Relaxed surfaces of VSCl (Pmmn)

Miller indices refer to the conventional cell with roughly a = 3.4 Å, b = 4.9 Å, c = 7.1 Å. A slab's termination, or an adsorbate's site, needn't be the most stable one. Unless it was free, the lattice is the bulk crystal's, which may come from another functional.

A (001) slab (4 Cl, 4 S and 4 V atoms, net moment 8 μB), relaxed in r2SCAN+rVV10:
12
Lattice="3.377 0 0 0 4.8903 0 0 0 27.264" pbc="T T F"
Cl 0.844 3.652 7.253
V 2.533 3.666 8.938
S 2.533 1.238 9.256
S 0.844 3.683 10.642
V 0.844 1.222 10.958
Cl 2.533 1.21 12.637
Cl 0.844 3.656 14.627
V 2.533 3.667 16.306
S 2.533 1.238 16.622
S 0.844 3.683 18.008
V 0.844 1.221 18.326
Cl 2.533 1.207 20.011

A (013) slab (10 Cl, 10 S and 10 V atoms, net moment 20 μB), relaxed in r2SCAN+rVV10 with the first 12 atoms held:
30
Lattice="3.377 0 0 0 16.403 0 0 0 27.0161" pbc="T T F"
V 0.844 1.735 11.678
Cl 0.844 9.936 11.655
S 2.533 6.885 12.348
S 0.844 4.073 12.504
Cl 2.533 0.974 13.174
V 2.533 9.195 13.161
Cl 0.844 14.31 13.842
V 0.844 6.109 13.865
S 2.533 11.259 14.536
S 0.844 8.447 14.691
V 2.533 13.569 15.348
Cl 2.533 5.348 15.362
Cl 0.844 1.244 7.388
S 2.533 14.563 7.682
V 2.533 0.212 8.695
V 0.844 14.122 9.28
Cl 0.844 5.54 9.45
S 2.533 2.468 10.162
S 0.844 16.081 10.343
Cl 2.533 12.835 10.369
V 2.533 4.789 10.96
V 0.844 10.516 16.067
Cl 0.844 2.449 16.713
S 2.533 15.61 16.729
S 0.844 12.873 16.88
Cl 2.533 9.75 17.565
V 2.533 1.157 17.801
V 0.844 15.062 18.377
S 0.844 0.715 19.394
Cl 2.533 14.04 19.693

A (012) slab (8 Cl, 8 S and 8 V atoms, net moment 16 μB), relaxed in r2SCAN+rVV10 with the first 8 atoms held:
24
Lattice="3.377 0 0 0 12.2264 0 0 0 26.1899" pbc="T T F"
V 2.533 3.046 11.564
V 0.844 12.11 11.705
S 0.844 2.036 12.936
Cl 2.533 11.094 13.041
Cl 0.844 7.956 13.149
S 2.533 4.83 13.286
V 2.533 6.958 14.499
V 0.844 3.796 14.639
S 2.533 9.364 7.11
Cl 0.844 0.216 7.407
V 2.533 11.183 8.5
V 0.844 8.623 8.59
Cl 2.533 7.144 9.403
S 0.844 10.337 10.013
Cl 0.844 4.031 10.199
S 2.533 0.888 10.354
S 0.844 5.984 15.873
Cl 2.533 2.795 15.993
S 2.533 8.704 16.23
Cl 0.844 11.898 16.826
V 2.533 10.42 17.647
V 0.844 7.857 17.746
Cl 2.533 6.608 18.851
S 0.844 9.688 19.129

A (011) slab (8 Cl, 8 S and 8 V atoms, net moment 16 μB), relaxed in r2SCAN+rVV10 with the first 10 atoms held:
24
Lattice="3.377 0 0 0 8.817 0 0 0 29.5767" pbc="T T F"
Cl 0.844 0.868 12.26
V 0.844 5.266 12.281
Cl 2.533 3.863 13.203
V 2.533 8.294 13.201
S 0.844 6.886 14.158
S 2.533 0.587 15.418
Cl 0.844 3.581 16.33
V 0.844 7.978 16.35
V 2.533 2.19 17.27
Cl 2.533 6.575 17.272
S 2.533 4.116 7.051
V 0.844 2.946 8.227
Cl 0.844 6.939 8.297
Cl 2.533 1.291 8.539
V 2.533 5.403 8.944
S 0.844 4.129 10.113
S 2.533 6.662 11.332
S 0.844 0.814 18.25
S 2.533 3.285 19.468
V 0.844 2.004 20.634
Cl 0.844 6.119 21.043
Cl 2.533 0.472 21.292
V 2.533 4.463 21.356
S 0.844 3.296 22.53
